Relaxed point defects in BaNiO3 (R-3m)

Each is one defect in a periodic cell, named by the atoms that it adds and removes. Nearby atoms may have rearranged, and its site needn't be the most stable one. Unless it was free, the lattice is the bulk crystal's, which may come from another functional.

One O vacancy (Ba20Ni20O59, net moment 2 μB), relaxed in r2SCAN+U:
99
Lattice="11.2838 0 0 -5.6419 9.7721 0 5.6419 -3.2574 11.7111" pbc="T T T"
Ni 0.001 0 0
Ni 5.641 0 0
Ni 2.821 4.911 0.003
Ba 2.821 8.132 1.133
O 1.239 0.715 1.194
O 4.403 0.715 1.194
O 6.889 0.72 1.189
O 10.037 0.72 1.189
Ba 0.011 3.269 1.157
Ba 5.631 3.269 1.157
O 8.463 3.43 1.204
O 2.821 3.471 1.197
O -1.573 5.578 1.168
O 1.576 5.623 1.207
O 4.066 5.623 1.207
O 7.215 5.578 1.168
Ba -2.821 8.123 1.192
O 0.003 8.336 1.192
O 5.639 8.336 1.192
Ni 5.643 -0.001 2.394
Ni 11.282 -0.001 2.394
Ni 2.821 4.897 2.402
Ni 8.463 4.91 2.403
Ba 8.463 1.622 3.407
O 8.463 6.467 3.417
Ba 2.821 1.618 3.539
Ba -0.007 6.521 3.544
Ba 5.649 6.521 3.544
O 4.43 -0.701 3.607
O 6.877 -0.702 3.599
O 10.049 -0.702 3.599
O 12.495 -0.701 3.607
O 5.643 1.417 3.59
O 11.282 1.417 3.59
O 1.596 4.185 3.608
O 4.046 4.185 3.608
O 2.821 6.305 3.615
O 7.246 4.224 3.65
O 9.68 4.224 3.65
Ni 5.662 0.01 4.815
Ni 11.264 0.01 4.815
Ni 2.821 4.89 4.822
Ni 8.463 5.087 4.814
O 7.059 0.944 5.748
O 9.867 0.944 5.748
O 1.427 0.796 5.844
O 4.215 0.796 5.844
Ba 2.821 -1.592 5.858
O 5.642 -1.627 5.856
O 11.283 -1.627 5.856
Ba 0.082 3.258 5.856
O 2.821 3.258 5.855
Ba 5.56 3.258 5.856
O 1.428 5.721 5.867
O 4.214 5.721 5.867
Ba 2.821 8.108 5.853
O 7.058 5.571 5.961
O 9.867 5.571 5.961
Ni 8.463 1.429 6.896
Ni 2.821 1.626 6.888
Ni -0.02 6.506 6.895
Ni 5.662 6.506 6.895
O 2.821 0.211 8.095
O 1.596 2.331 8.103
O 4.046 2.331 8.103
O 7.246 2.291 8.059
O 9.68 2.291 8.059
O -0.002 5.098 8.12
O 5.644 5.098 8.12
O -1.235 7.217 8.112
O 1.211 7.216 8.104
O 4.431 7.216 8.104
O 6.877 7.217 8.112
Ba 5.649 -0.006 8.166
Ba 11.277 -0.006 8.166
Ba 2.821 4.897 8.172
O 8.463 0.048 8.292
Ba 8.463 4.893 8.302
Ni 2.821 1.618 9.308
Ni 8.463 1.605 9.307
Ni -0.002 6.516 9.316
Ni 5.644 6.516 9.316
O 5.638 -1.821 10.518
O 11.287 -1.821 10.518
Ba 8.463 -1.608 10.515
O 4.066 0.892 10.503
O 7.215 0.936 10.542
O 9.711 0.936 10.542
O 12.86 0.892 10.503
O 2.821 3.044 10.513
O 8.463 3.084 10.506
O 1.239 5.799 10.516
O 4.403 5.799 10.516
O 6.889 5.795 10.521
O 10.037 5.795 10.521
Ba 14.105 -1.618 10.578
Ba 5.631 3.245 10.554
Ba 11.294 3.245 10.554
Ni 14.105 1.603 11.708
